Relaxed surfaces of TaY2AlC2 (P63/mmc)

Miller indices refer to the conventional cell with roughly a = 3.4 Å, c = 20.6 Å. A slab's termination, or an adsorbate's site, needn't be the most stable one. Unless it was free, the lattice is the bulk crystal's, which may come from another functional.

A (10-12) slab (8 Al, 16 C, 8 Ta and 16 Y atoms), relaxed in r2SCAN with the first 18 atoms held:
48
Lattice="3.3478 0 0 0 21.9371 0 0 0 28.8257" pbc="T T F"
C 0 21.078 12.407
Y 1.674 11.496 12.787
Ta 0 8.67 13.015
Ta 1.674 19.638 13.015
Y 1.674 5.843 13.242
C 0 18.198 13.622
Y 1.674 16.556 14.174
C 1.674 9.599 14.272
Al 1.674 2.802 14.413
Al 0 13.771 14.413
C 0 6.974 14.554
Y 0 0.016 14.651
C 1.674 20.312 15.204
Y 0 10.729 15.583
Ta 1.674 7.903 15.811
Ta 0 18.872 15.811
Y 0 5.077 16.038
C 1.674 17.431 16.418
Y 1.674 8.196 7.551
Y 0 1.297 8.91
C 0 8.691 9.019
C 1.674 21.752 9.645
Al 1.674 3.778 10.135
Y 0 6.517 10.306
Ta 1.674 9.309 10.491
Ta 0 20.423 10.467
C 1.674 18.992 10.834
Y 0 17.359 11.297
C 0 10.286 11.512
C 1.674 7.673 11.714
Y 1.674 0.855 11.843
Al 1.674 14.495 12.064
Al 0 3.42 12.258
Al 1.674 13.153 16.567
Al 0 2.078 16.762
Y 0 15.718 16.982
C 0 8.9 17.111
C 1.674 6.287 17.314
Y 1.674 21.15 17.528
C 0 19.518 17.991
Ta 0 7.264 18.334
Ta 1.674 18.087 18.358
Y 1.674 10.056 18.519
Al 0 12.795 18.691
C 0 16.758 19.181
C 1.674 7.882 19.806
Y 1.674 15.276 19.915
Y 0 8.377 21.275

A (10-12) slab (12 Al, 24 C, 12 Ta and 24 Y atoms), relaxed in r2SCAN with the first 18 atoms held:
72
Lattice="3.3478 0 0 0 21.9371 0 0 0 34.418" pbc="T T F"
C 1.674 20.312 15.204
Y 0 10.729 15.583
Ta 1.674 7.903 15.811
Ta 0 18.872 15.811
Y 0 5.077 16.038
C 1.674 17.431 16.418
Y 0 15.79 16.97
C 0 8.833 17.068
Al 0 2.036 17.209
Al 1.674 13.004 17.209
C 1.674 6.207 17.35
Y 1.674 21.187 17.448
C 0 19.546 18
Y 1.674 9.963 18.38
Ta 0 7.137 18.607
Ta 1.674 18.105 18.607
Y 1.674 4.311 18.834
C 0 16.665 19.214
Y 1.674 8.062 7.547
Y 0 1.338 9.007
C 0 8.547 9.028
C 1.674 21.8 9.709
Y 0 6.42 10.329
Ta 1.674 9.183 10.482
Ta 0 20.454 10.532
Al 1.674 3.678 10.729
C 1.674 19.026 10.863
Y 0 17.379 11.272
C 0 10.193 11.471
C 1.674 7.593 11.744
Y 1.674 0.846 11.951
Al 1.674 14.55 12.003
C 0 21.093 12.474
Y 1.674 11.477 12.605
Al 0 3.216 12.938
Ta 0 8.608 13.099
Ta 1.674 19.617 13.106
Y 1.674 5.781 13.255
C 0 18.19 13.604
Al 0 13.761 14.231
Y 1.674 16.586 14.173
C 1.674 9.594 14.252
C 0 6.954 14.551
Y 0 0.03 14.69
Al 1.674 2.631 15.019
Al 0 12.409 19.399
Y 1.674 15.01 19.728
C 1.674 8.086 19.867
Al 1.674 1.279 20.187
C 0 5.446 20.166
Y 0 20.391 20.245
C 1.674 18.787 20.814
Y 0 9.259 21.163
Ta 1.674 6.432 21.318
Ta 0 17.36 21.312
Al 1.674 11.824 21.48
Y 0 3.563 21.812
C 1.674 15.884 21.944
Al 0 0.49 22.415
Y 0 14.194 22.467
C 0 7.447 22.674
C 1.674 4.847 22.947
Y 1.674 19.598 23.146
C 0 17.951 23.555
Al 0 11.362 23.689
Ta 0 5.857 23.936
Ta 1.674 16.523 23.886
Y 1.674 8.62 24.089
C 0 15.178 24.709
C 1.674 6.493 25.39
Y 1.674 13.702 25.411
Y 0 6.978 26.871

A (0001) slab (2 Al, 4 C, 2 Ta and 4 Y atoms), relaxed in r2SCAN with the first 5 atoms held:
12
Lattice="3.3478 0 0 -1.6739 2.8992 0 0 0 33.8333" pbc="T T F"
Ta 0 0 12.939
C 1.674 0.966 14.168
Y 0 1.933 15.605
Al 0 0 18.228
Y 0 1.933 20.852
Al 0 0 7.717
Y 1.674 0.966 10.269
C 0 1.933 11.718
C 1.674 0.966 22.28
Ta 0 0 23.503
C 0 1.933 24.744
Y 1.674 0.966 26.142

A (10-13) slab (8 Al, 16 C, 8 Ta and 16 Y atoms), relaxed in r2SCAN with the first 21 atoms held:
48
Lattice="3.3478 0 0 1.6739 22.875 0 0 0 28.9468" pbc="T T F"
C 1.674 18.064 12.219
Al 1.674 13.574 12.462
Y 3.348 16.368 12.566
Y 1.674 4.746 13.013
Ta 3.348 7.579 13.133
Y 1.674 10.412 13.252
Y 1.674 21.666 13.699
Al 1.674 1.585 13.803
C 3.348 19.969 14.047
C 3.348 5.708 14.453
C 1.674 8.348 14.494
Ta 1.674 18.466 14.473
C 3.348 16.962 14.9
Al 3.348 12.471 15.144
Y 1.674 15.265 15.248
Y 3.348 3.644 15.694
Ta 1.674 6.477 15.814
Y 3.348 9.31 15.934
Y 3.348 20.563 16.381
Al 3.348 0.482 16.485
C 1.674 18.867 16.728
Y 1.674 7.786 7.655
Y 3.348 0.761 8.184
C 3.348 22.082 8.752
C 3.348 8.098 9.174
Ta 1.674 20.676 9.409
C 3.348 19.203 9.576
Al 1.674 3.064 9.713
Y 1.674 17.58 9.823
Y 3.348 5.78 10.185
Ta 1.674 8.528 10.71
Y 3.348 22.844 11.058
C 1.674 21.087 11.412
C 1.674 6.752 11.722
Al 3.348 2.464 11.768
C 3.348 9.37 11.846
Ta 3.348 19.538 11.895
Ta 3.348 17.409 16.913
C 1.674 4.687 17.099
Al 1.674 11.838 17.142
C 3.348 7.301 17.229
C 1.674 15.969 17.556
Y 3.348 14.398 18.14
Ta 3.348 5.518 18.237
Y 1.674 8.241 18.793
Al 3.348 10.933 19.006
C 1.674 5.921 19.776
Y 3.348 6.217 21.294

A (10-14) slab (10 Al, 20 C, 10 Ta and 20 Y atoms), relaxed in r2SCAN with the first 20 atoms held:
60
Lattice="3.3478 0 0 0 24.1268 0 0 0 28.3453" pbc="T T F"
C 1.674 17.011 11.887
Y 0 15.286 12.044
Y 1.674 9.291 12.064
C 0 4.483 12.735
C 1.674 7.102 13.068
Y 0 2.294 13.739
Y 1.674 20.426 13.759
C 0 18.701 13.916
Ta 1.674 5.096 14.173
Al 0 11.127 14.173
Ta 1.674 17.159 14.173
Al 0 23.191 14.173
C 0 15.617 14.43
Y 0 7.898 14.606
Y 1.674 13.892 14.586
C 1.674 3.089 15.277
C 0 5.708 15.611
Y 1.674 0.9 16.281
Y 0 19.032 16.301
C 1.674 17.307 16.458
C 0 7.292 8.083
Y 0 5.153 8.538
Y 1.674 22.976 8.457
C 0 21.376 8.875
Ta 1.674 7.713 9.253
Y 0 10.554 9.305
Al 0 13.742 9.407
Y 1.674 16.734 9.428
C 0 18.427 9.405
Ta 1.674 19.902 9.387
Al 0 1.065 10.159
C 1.674 5.812 10.171
C 0 8.513 10.652
Y 1.674 3.659 11.191
Y 0 21.91 11.246
Al 1.674 12.472 11.364
C 1.674 20.109 11.422
Ta 0 6.47 11.708
Ta 0 18.503 11.709
Al 1.674 0.229 12.168
Al 1.674 9.962 16.177
Ta 0 3.721 16.637
Ta 0 15.815 16.636
C 1.674 14.21 16.924
Al 1.674 21.846 16.981
Y 0 12.408 17.1
Y 1.674 6.532 17.154
C 0 1.678 17.694
C 1.674 4.379 18.174
Al 0 9.126 18.186
C 0 15.892 18.941
Y 1.674 17.584 18.917
Al 0 20.576 18.939
Ta 1.674 14.416 18.959
Y 0 23.764 19.04
Ta 1.674 2.478 19.092
C 0 12.942 19.47
Y 0 5.038 19.807
Y 1.674 11.342 19.888
C 0 2.899 20.262

A (10-14) slab (14 Al, 28 C, 14 Ta and 28 Y atoms), relaxed in r2SCAN with the first 20 atoms held:
84
Lattice="3.3478 0 0 0 24.1268 0 0 0 33.43" pbc="T T F"
C 0 15.617 14.43
Y 0 7.898 14.606
Y 1.674 13.892 14.586
C 1.674 3.089 15.277
C 0 5.708 15.611
Y 1.674 0.9 16.281
Y 0 19.032 16.301
C 1.674 17.307 16.458
Ta 0 3.702 16.715
Al 1.674 9.734 16.715
Ta 0 15.765 16.715
Al 1.674 21.797 16.715
C 1.674 14.224 16.972
Y 1.674 6.504 17.149
Y 0 12.499 17.129
C 0 1.696 17.819
C 1.674 4.315 18.153
Y 1.674 17.638 18.844
Y 0 23.633 18.824
C 0 15.914 19
C 0 7.54 8.137
Y 0 5.37 8.47
Y 1.674 23.068 8.588
C 0 21.466 8.93
Al 0 13.91 9.201
Ta 1.674 7.872 9.338
Y 0 10.628 9.269
Y 1.674 16.789 9.369
C 0 18.494 9.382
Ta 1.674 19.957 9.405
C 1.674 5.939 10.168
C 0 8.655 10.731
Al 0 0.845 10.835
Y 1.674 3.738 11.117
Al 1.674 12.641 11.066
Y 0 21.894 11.34
C 1.674 20.111 11.44
Ta 0 6.552 11.72
Ta 0 18.51 11.7
C 1.674 17.001 11.844
Y 0 15.299 11.993
Y 1.674 9.497 12.114
C 0 4.503 12.69
Al 1.674 23.983 12.881
C 1.674 7.136 13.086
Y 0 2.333 13.73
Y 1.674 20.414 13.786
C 0 18.688 13.916
Ta 1.674 5.113 14.167
Ta 1.674 17.148 14.177
Al 0 10.956 14.562
Al 0 22.861 14.736
Al 0 8.67 18.694
Al 0 20.575 18.868
Ta 1.674 2.291 19.263
Ta 1.674 14.383 19.253
C 0 12.843 19.514
Y 1.674 11.117 19.644
Y 0 5.071 19.7
C 1.674 0.268 20.344
Al 1.674 7.548 20.549
C 0 2.901 20.74
Y 1.674 22.034 21.316
Y 0 16.232 21.437
C 1.674 14.53 21.586
Ta 0 0.852 21.71
Ta 0 13.021 21.73
C 1.674 11.42 21.99
Y 0 9.637 22.09
Y 1.674 3.666 22.313
Al 1.674 18.89 22.364
Al 0 6.56 22.595
C 0 22.876 22.699
C 1.674 1.466 23.262
Ta 1.674 11.574 24.025
C 0 13.037 24.048
Y 1.674 14.742 24.061
Ta 1.674 23.659 24.092
Al 0 17.621 24.229
Y 0 20.903 24.161
C 0 10.065 24.5
Y 1.674 8.463 24.842
Y 0 2.034 24.96
C 0 23.991 25.293

A (10-15) slab (10 Al, 20 C, 10 Ta and 20 Y atoms), relaxed in r2SCAN with the first 23 atoms held:
60
Lattice="3.3478 0 0 1.6739 25.6467 0 0 0 27.85" pbc="T T F"
Al 1.674 11.451 12.131
Y 1.674 8.194 12.243
C 3.348 3.343 12.433
C 1.674 19.013 12.626
Y 3.348 20.745 12.641
Ta 3.348 17.453 12.729
Y 3.348 14.162 12.817
C 1.674 15.893 12.832
C 1.674 5.916 13.025
Y 3.348 1.065 13.216
Al 1.674 23.455 13.327
Ta 1.674 3.81 13.925
Al 3.348 9.812 14.523
Y 3.348 6.556 14.634
C 1.674 1.704 14.825
C 3.348 17.374 15.018
Y 1.674 19.106 15.033
Ta 1.674 15.814 15.121
Y 1.674 12.523 15.209
C 3.348 14.255 15.224
C 3.348 4.278 15.417
Y 3.348 25.073 15.607
Al 3.348 21.816 15.719
Y 3.348 23.847 7.644
C 1.674 22.206 7.883
Y 3.348 17.59 7.955
C 3.348 6.62 8.092
C 1.674 19.22 8.088
Ta 3.348 20.702 8.235
Y 3.348 4.444 8.323
Ta 1.674 6.921 9.292
Al 3.348 0.193 9.58
Y 3.348 9.76 9.701
C 1.674 4.934 10.015
Al 3.348 12.857 10.107
C 3.348 20.67 10.284
Y 1.674 22.476 10.299
Y 1.674 15.782 10.396
C 3.348 17.516 10.393
Ta 1.674 19.05 10.406
Y 1.674 2.685 10.813
C 3.348 7.568 10.771
Al 3.348 24.801 11.474
Ta 3.348 5.426 11.606
Ta 3.348 2.185 16.244
Al 1.674 8.753 16.346
Y 1.674 4.908 17.047
C 3.348 0.048 17.08
Ta 3.348 14.244 17.285
C 1.674 15.722 17.389
Y 3.348 17.416 17.492
C 1.674 12.717 17.616
Al 1.674 20.43 17.738
C 1.674 2.671 17.838
Y 3.348 11.056 17.848
Al 3.348 7.47 17.985
Y 1.674 23.511 18.165
Ta 1.674 0.682 18.554
Y 3.348 3.145 19.539
C 3.348 0.974 19.76

A (1 0 -1 10) slab (14 Al, 28 C, 14 Ta and 28 Y atoms), relaxed in r2SCAN with the first 55 atoms held:
84
Lattice="3.3478 0 0 0 35.8911 0 0 0 32.1394" pbc="T T F"
Y 0 24.972 11.956
C 0 17.993 12.229
C 0 3.837 12.505
Ta 0 1.552 12.652
Ta 1.674 19.497 12.652
Y 0 32.749 12.777
C 0 35.157 12.799
C 0 21.002 13.074
Y 0 14.023 13.347
Al 0 9.354 13.506
Al 1.674 27.299 13.506
Y 1.674 22.63 13.666
C 1.674 15.651 13.938
C 1.674 1.495 14.214
Y 1.674 3.904 14.235
Ta 0 17.155 14.361
Ta 1.674 35.101 14.361
Y 1.674 30.407 14.486
C 1.674 32.815 14.508
C 1.674 18.66 14.783
Y 1.674 11.681 15.056
Al 1.674 7.012 15.215
Al 0 24.957 15.215
Y 0 20.288 15.375
C 0 13.309 15.647
Y 0 1.562 15.944
C 0 35.044 15.923
Ta 1.674 14.813 16.07
Ta 0 32.759 16.07
Y 0 28.065 16.195
C 0 30.473 16.217
C 0 16.318 16.492
Y 0 9.339 16.765
Al 0 4.67 16.924
Al 1.674 22.615 16.924
Y 1.674 17.946 17.084
C 1.674 10.967 17.356
C 1.674 32.703 17.632
Y 1.674 35.111 17.653
Ta 0 12.471 17.779
Ta 1.674 30.417 17.779
Y 1.674 25.723 17.904
C 1.674 28.132 17.926
C 1.674 13.976 18.201
Y 1.674 6.997 18.474
Al 1.674 2.328 18.633
Al 0 20.273 18.633
Y 0 15.604 18.793
C 0 8.625 19.065
C 0 30.361 19.341
Y 0 32.769 19.362
Ta 1.674 10.13 19.488
Ta 0 28.075 19.488
C 0 25.79 19.635
C 0 11.634 19.91
Y 1.674 4.581 8.115
Y 1.674 21.181 8.177
C 0 22.684 8.832
Y 0 1.674 9.23
Ta 1.674 24.027 9.454
C 0 4.109 9.598
C 0 25.571 9.64
Y 0 18.729 9.907
Y 1.674 27.216 9.955
C 1.674 20.315 10.476
Ta 0 21.755 10.982
Y 1.674 35.136 11.044
C 1.674 1.612 11.055
Ta 1.674 3.678 11.111
C 1.674 23.313 11.384
Y 1.674 16.391 11.668
Al 0 29.01 12.091
Al 0 0.453 20.007
Al 1.674 18.29 20.183
Y 1.674 13.191 20.509
Ta 1.674 25.965 21.033
C 1.674 28.037 21.108
Y 1.674 30.445 21.099
Al 1.674 34.454 21.414
Al 0 16.558 21.634
C 0 25.544 22.552
Al 0 32.696 22.65
Y 0 27.987 22.908
Y 1.674 25.072 24.034

A (1 0 -1 10) slab (14 Al, 28 C, 14 Ta and 28 Y atoms), relaxed in r2SCAN with the first 53 atoms held:
84
Lattice="3.3478 0 0 0 35.8911 0 0 0 31.5697" pbc="T T F"
Ta 0 7.788 12.082
Ta 1.674 25.733 12.082
Y 1.674 21.039 12.207
C 1.674 23.448 12.229
C 1.674 9.292 12.505
Y 1.674 2.313 12.777
Al 0 15.589 12.936
Al 1.674 33.535 12.936
Y 0 10.92 13.096
C 0 3.941 13.368
C 0 25.677 13.644
Y 0 28.085 13.666
Ta 1.674 5.446 13.791
Ta 0 23.391 13.791
Y 0 18.697 13.916
C 0 21.106 13.938
C 0 6.95 14.214
Y 0 35.862 14.486
Al 1.674 13.247 14.645
Al 0 31.193 14.645
Y 1.674 8.578 14.805
C 1.674 1.599 15.077
C 1.674 23.335 15.353
Y 1.674 25.743 15.375
Ta 0 3.104 15.5
Ta 1.674 21.049 15.5
Y 1.674 16.355 15.625
C 1.674 18.764 15.647
C 1.674 4.608 15.923
Y 1.674 33.52 16.195
Al 0 10.905 16.355
Al 1.674 28.851 16.355
Y 0 6.236 16.514
C 0 35.148 16.786
C 0 20.993 17.062
Y 0 23.401 17.084
Ta 1.674 0.762 17.209
Ta 0 18.707 17.209
Y 0 14.013 17.334
C 0 16.422 17.356
C 0 2.266 17.632
Y 0 31.178 17.904
Al 1.674 8.563 18.064
Al 0 26.509 18.064
Y 1.674 3.894 18.223
C 1.674 32.806 18.495
C 1.674 18.651 18.771
Y 1.674 21.059 18.793
Ta 1.674 16.365 18.918
Ta 0 34.311 18.918
Y 1.674 11.671 19.044
C 1.674 14.08 19.065
C 1.674 35.816 19.341
Y 0 9.578 7.63
C 1.674 11.063 8.316
Ta 0 12.413 8.955
C 1.674 13.944 9.137
Y 1.674 7.078 9.326
Y 0 15.598 9.422
C 0 8.665 9.912
Ta 1.674 10.108 10.431
Al 0 18.973 10.457
Y 0 23.583 10.472
C 0 25.737 10.845
C 0 11.689 10.867
Y 0 4.692 11.086
Y 1.674 13.391 11.498
C 1.674 6.29 11.636
Al 1.674 17.224 11.601
Al 1.674 24.631 19.448
Al 0 6.581 19.51
Y 0 1.43 19.941
C 0 16.34 20.54
Y 0 18.743 20.49
C 0 11.77 20.631
Ta 0 14.071 20.573
Al 0 22.747 20.846
Y 0 9.362 20.951
Al 1.674 20.978 22.063
Ta 1.674 11.876 22.223
C 1.674 13.987 22.215
Y 1.674 16.335 22.262
C 0 11.716 23.449
Y 0 13.842 24.005

A (10-16) slab (10 Al, 20 C, 10 Ta and 20 Y atoms), relaxed in r2SCAN with the first 26 atoms held:
60
Lattice="3.3478 0 0 0 27.3901 0 0 0 28.224" pbc="T T F"
C 1.674 1.141 11.616
Y 0 9.373 12.129
C 1.674 11.097 12.295
Ta 0 12.66 12.329
Ta 1.674 26.355 12.329
C 1.674 14.222 12.363
Y 0 15.946 12.529
C 1.674 24.178 13.042
Y 0 1.637 13.275
Al 0 4.891 13.449
Al 1.674 18.586 13.449
Y 1.674 21.841 13.622
C 0 26.69 13.856
Y 1.674 7.532 14.368
C 0 9.256 14.535
Ta 1.674 10.818 14.568
C 0 12.381 14.602
Ta 0 24.513 14.568
Y 1.674 14.105 14.768
C 0 22.337 15.281
Y 1.674 27.186 15.515
Al 1.674 3.05 15.688
Al 0 16.745 15.688
Y 0 19.999 15.861
C 1.674 24.849 16.095
Y 0 5.69 16.608
Y 0 13.229 7.581
Y 0 19.488 7.819
C 1.674 14.841 7.862
C 1.674 17.83 7.917
Ta 0 16.305 8.136
C 1.674 0.362 8.909
Y 1.674 25.577 9.011
Y 1.674 11.27 9.863
Al 1.674 21.314 9.903
C 0 12.942 10.02
Ta 0 0.611 10.139
Ta 1.674 14.475 10.151
C 0 16.092 10.175
Y 1.674 17.888 10.349
C 0 25.966 10.737
Y 1.674 3.44 10.858
Y 0 23.667 11.376
Al 1.674 6.503 11.522
Al 0 20.111 11.705
Ta 0 9.007 16.581
C 1.674 7.43 16.708
Ta 1.674 22.695 16.734
C 1.674 10.483 16.826
Y 0 12.169 17.075
C 1.674 20.486 17.385
Al 0 1.744 17.461
Al 1.674 15.173 17.586
Y 0 25.34 17.769
Y 1.674 18.215 18.269
C 0 23.041 18.361
Ta 0 21.001 18.912
Al 1.674 0.305 18.994
C 1.674 21.199 20.136
Y 1.674 23.381 20.086

A (10-16) slab (16 Al, 32 C, 16 Ta and 32 Y atoms), relaxed in r2SCAN with the first 25 atoms held:
96
Lattice="3.3478 0 0 0 27.3901 0 0 0 34.9424" pbc="T T F"
C 0 22.337 15.281
Y 1.674 27.186 15.515
Al 1.674 3.05 15.688
Al 0 16.745 15.688
Y 0 19.999 15.861
C 1.674 24.849 16.095
Y 0 5.69 16.608
C 1.674 7.414 16.774
Ta 0 8.977 16.808
C 1.674 10.54 16.842
Ta 1.674 22.672 16.808
Y 0 12.264 17.008
C 1.674 20.496 17.521
Y 0 25.345 17.754
Al 0 1.209 17.928
Al 1.674 14.904 17.928
Y 1.674 18.158 18.101
C 0 23.007 18.335
Y 1.674 3.849 18.847
C 0 5.573 19.013
Ta 1.674 7.136 19.047
Ta 0 20.831 19.047
C 0 8.698 19.081
Y 1.674 10.422 19.247
C 0 18.654 19.76
Y 0 13.274 7.572
C 1.674 14.884 7.876
C 1.674 17.885 8.01
Y 0 19.541 7.978
Ta 0 16.341 8.187
C 1.674 0.504 9.01
Y 1.674 25.709 9.003
Y 1.674 11.257 9.821
C 0 12.932 10.006
Ta 0 0.664 10.244
Ta 1.674 14.46 10.17
C 0 16.076 10.216
Y 1.674 17.842 10.456
Al 1.674 20.956 10.5
Y 1.674 3.421 10.763
C 0 26.007 10.765
Y 0 23.691 11.329
Al 1.674 6.567 11.417
C 1.674 1.176 11.76
Y 0 9.34 12.131
C 1.674 11.063 12.237
Ta 0 12.624 12.305
Al 0 19.607 12.343
C 1.674 14.192 12.366
Ta 1.674 26.352 12.398
Y 0 15.918 12.575
C 1.674 24.178 13.007
Al 0 4.974 13.084
Y 0 1.728 13.272
Y 1.674 21.863 13.635
C 0 26.69 13.862
Al 1.674 18.155 13.956
Y 1.674 7.522 14.384
C 0 9.247 14.52
Ta 1.674 10.806 14.564
C 0 12.358 14.584
Ta 0 24.52 14.568
Y 1.674 14.077 14.748
Al 1.674 27.095 19.68
Al 0 13.291 19.814
Y 1.674 23.516 19.988
Y 0 16.323 20.31
C 1.674 21.16 20.57
Y 0 1.898 21.067
C 1.674 3.704 21.22
Ta 0 5.339 21.24
Ta 1.674 18.975 21.293
C 1.674 6.851 21.365
Y 0 8.558 21.522
Al 0 25.901 21.564
C 1.674 16.796 21.957
Y 0 21.639 22.19
Y 1.674 14.305 22.473
C 0 19.319 22.848
Al 1.674 11.036 22.905
Al 1.674 24.298 23.209
Ta 1.674 3.519 23.258
Ta 0 17.125 23.414
C 0 1.97 23.493
C 0 4.963 23.516
Y 1.674 0.309 23.648
Y 1.674 6.634 23.831
C 0 14.876 23.988
Al 0 9.448 24.499
Y 1.674 19.792 24.539
C 1.674 17.444 25.039
Al 0 22.834 24.972
Y 0 12.666 25.059
Ta 1.674 15.389 25.498
C 0 15.488 26.739
Y 0 17.687 26.82

A (10-15) slab (10 Al, 20 C, 10 Ta and 20 Y atoms), relaxed in r2SCAN with the first 37 atoms held:
60
Lattice="3.3478 0 0 1.6739 25.6467 0 0 0 31.6582" pbc="T T F"
C 3.348 6.621 12.24
C 1.674 22.29 12.433
Y 3.348 24.022 12.448
Ta 3.348 20.731 12.536
Y 3.348 17.439 12.624
C 1.674 19.171 12.639
C 1.674 9.194 12.832
Y 3.348 4.343 13.023
Al 3.348 1.086 13.134
Ta 1.674 7.088 13.732
Al 3.348 13.09 14.33
Y 3.348 9.833 14.441
C 1.674 4.982 14.632
C 3.348 20.652 14.825
Y 1.674 22.383 14.84
Ta 1.674 19.092 14.928
Y 1.674 15.8 15.016
C 3.348 17.532 15.031
C 3.348 7.555 15.224
Y 1.674 2.704 15.414
Al 3.348 25.094 15.526
Ta 3.348 5.449 16.124
Al 1.674 11.451 16.722
Y 1.674 8.194 16.833
C 3.348 3.343 17.024
C 1.674 19.013 17.217
Y 3.348 20.745 17.232
Ta 3.348 17.453 17.32
Y 3.348 14.162 17.407
C 1.674 15.893 17.422
C 1.674 5.916 17.615
Y 3.348 1.065 17.806
Al 1.674 23.455 17.917
Ta 1.674 3.81 18.515
Al 3.348 9.812 19.113
Y 3.348 6.556 19.225
C 1.674 1.704 19.415
Y 1.674 1.49 7.482
C 1.674 25.494 7.695
Y 3.348 20.879 7.755
C 1.674 22.51 7.891
Ta 3.348 23.991 8.04
Y 3.348 8.43 8.431
Al 3.348 3.423 9.457
C 1.674 8.448 9.979
Y 3.348 0.1 10.118
C 3.348 23.955 10.091
Y 1.674 19.128 10.204
C 3.348 20.809 10.211
Ta 1.674 22.347 10.205
Y 1.674 5.983 10.505
Al 1.674 2.397 11.325
Ta 3.348 8.565 11.566
C 3.348 4.295 20.04
Ta 3.348 2.339 20.685
Al 1.674 8.685 20.949
Y 1.674 4.914 21.76
C 1.674 2.446 22.269
Al 3.348 7.421 22.604
Y 3.348 2.468 23.817

A (11-25) slab (14 Al, 28 C, 14 Ta and 28 Y atoms), relaxed in r2SCAN with the first 33 atoms held:
84
Lattice="5.7985 0 0 2.8992 22.7522 0 0 0 27.3784" pbc="T T F"
Y 1.933 3.664 11.541
Ta 2.899 17.826 11.744
Y 6.765 9.237 11.946
Al 2.899 0.608 12.133
C 3.866 5 12.07
C 6.765 18.969 12.195
Y 3.866 14.732 12.32
Ta 5.798 6.142 12.522
Y 4.832 20.305 12.724
C 7.731 16.068 12.848
Al 2.899 11.676 12.911
C 1.933 7.285 12.974
Y 4.832 3.048 13.098
Ta 5.798 17.211 13.3
Y 3.866 8.621 13.502
C 0.966 4.384 13.626
Al 2.899 22.745 13.689
C 3.866 18.353 13.752
Y 6.765 14.116 13.876
Ta 2.899 5.527 14.078
Y 7.731 19.689 14.281
C 4.832 15.452 14.405
C 4.832 6.669 14.53
Al 5.798 11.061 14.467
Y 1.933 2.432 14.654
Ta 2.899 16.595 14.857
Y 6.765 8.005 15.059
C 3.866 3.768 15.183
Al 5.798 22.129 15.246
C 6.765 17.737 15.309
Y 3.866 13.5 15.433
Ta 5.798 4.911 15.635
Y 4.832 19.074 15.837
Y 5.871 19.229 7.077
Y 2.775 7.582 7.877
C 4.62 17.935 8.314
Ta 2.89 18.929 8.947
C 6.79 20.031 9.012
C 4.064 6.298 9.094
Y 3.861 15.969 9.111
Y 4.923 21.512 9.36
Ta 5.81 7.242 9.739
Al 4.788 12.917 9.727
C 1.891 8.371 9.822
C 7.769 17.282 9.76
Al 4.002 1.287 9.945
Y 4.817 4.313 9.884
Y 3.806 9.842 10.164
Ta 5.801 18.407 10.225
C 0.927 5.594 10.541
Al 2.059 12.476 10.53
C 3.866 19.649 10.619
Y 6.741 15.367 10.718
Ta 2.892 6.726 11.012
Y 7.7 20.996 11.084
Al 0.458 0.952 11.23
C 4.83 16.669 11.25
C 4.831 7.943 11.414
Al 5.479 12.01 12.043
Al 2.507 10.685 15.418
C 1.924 14.78 15.97
C 1.935 6.097 16.149
Al 3.361 21.79 16.145
Y 4.804 1.743 16.294
Ta 5.781 16.011 16.366
Y 3.881 7.35 16.622
Al 4.814 10.291 16.701
C 0.97 3.093 16.765
C 3.822 17.141 16.832
Ta 2.914 4.327 17.154
Y 6.659 12.91 17.222
Al 6.908 21.454 17.433
Y 7.72 18.424 17.492
C 4.878 5.459 17.618
C 4.794 14.385 17.563
Ta 2.903 15.485 17.642
Y 2.027 1.224 18.02
Y 0.939 6.74 18.249
C 6.971 16.452 18.288
C 3.889 2.72 18.368
Ta 5.794 3.801 18.436
C 1.714 4.833 19.076
Y 5.702 15.164 19.511
Y 2.944 3.506 20.305

A (11-24) slab (14 Al, 28 C, 14 Ta and 28 Y atoms), relaxed in r2SCAN with the first 32 atoms held:
84
Lattice="5.7985 0 0 0 22.1911 0 0 0 26.4837" pbc="T T F"
C 0.966 6.389 11.275
C 4.832 17.485 11.275
Al 0 2.012 11.646
Ta 2.899 7.56 11.646
Al 0 13.108 11.646
Ta 2.899 18.656 11.646
C 4.832 8.732 12.017
C 0.966 19.827 12.017
Y 1.933 4.514 12.438
Y 3.866 15.609 12.438
Y 0.966 10.102 12.45
Y 4.832 21.197 12.45
C 3.866 5.884 12.871
C 1.933 16.979 12.871
Al 2.899 1.507 13.242
Ta 0 7.055 13.242
Al 2.899 12.603 13.242
Ta 0 18.151 13.242
C 1.933 8.226 13.613
C 3.866 19.322 13.613
Y 4.832 4.009 14.033
Y 3.866 9.597 14.046
Y 0.966 15.104 14.033
Y 1.933 20.692 14.046
C 0.966 5.379 14.467
C 4.832 16.474 14.467
Al 0 1.002 14.838
Ta 2.899 6.55 14.838
Al 0 12.098 14.838
Ta 2.899 17.646 14.838
C 4.832 7.721 15.208
C 0.966 18.817 15.208
Y 5.715 8.675 6.895
Y 0.084 19.77 6.895
C 1.181 7.482 8.213
C 4.618 18.577 8.213
Ta 2.91 8.494 8.787
C 4.808 9.595 8.777
Ta 2.888 19.589 8.787
C 0.99 20.69 8.777
Y 0.876 11.092 9.024
Y 4.922 22.188 9.024
Y 1.938 5.569 9.135
Y 3.861 16.665 9.135
Al 1.11 2.558 9.425
Al 4.689 13.654 9.425
C 3.831 6.901 9.705
C 1.968 17.997 9.705
Ta 5.789 8.053 10.097
Ta 0.009 19.149 10.097
C 1.936 9.316 10.407
C 3.862 20.412 10.407
Al 3.364 2.308 10.726
Al 2.435 13.404 10.726
Y 4.861 5.036 10.774
Y 3.898 10.691 10.777
Y 0.938 16.131 10.774
Y 1.901 21.787 10.777
Y 1.901 3.419 15.706
Y 0.938 9.074 15.71
Y 3.898 14.515 15.706
Y 4.861 20.17 15.71
Al 3.364 0.707 15.757
Al 2.435 11.802 15.757
C 3.862 4.794 16.077
C 1.936 15.89 16.077
Ta 0.009 6.057 16.387
Ta 5.789 17.153 16.387
C 1.968 7.209 16.779
C 3.831 18.305 16.779
Al 1.11 0.457 17.059
Al 4.689 11.552 17.059
Y 3.861 8.541 17.348
Y 1.938 19.637 17.348
Y 4.922 3.018 17.46
Y 0.876 14.114 17.46
C 0.99 4.516 17.707
Ta 2.888 5.616 17.697
C 4.808 15.611 17.707
Ta 2.91 16.712 17.697
C 4.618 6.629 18.27
C 1.181 17.724 18.27
Y 0.084 5.436 19.589
Y 5.715 16.531 19.589
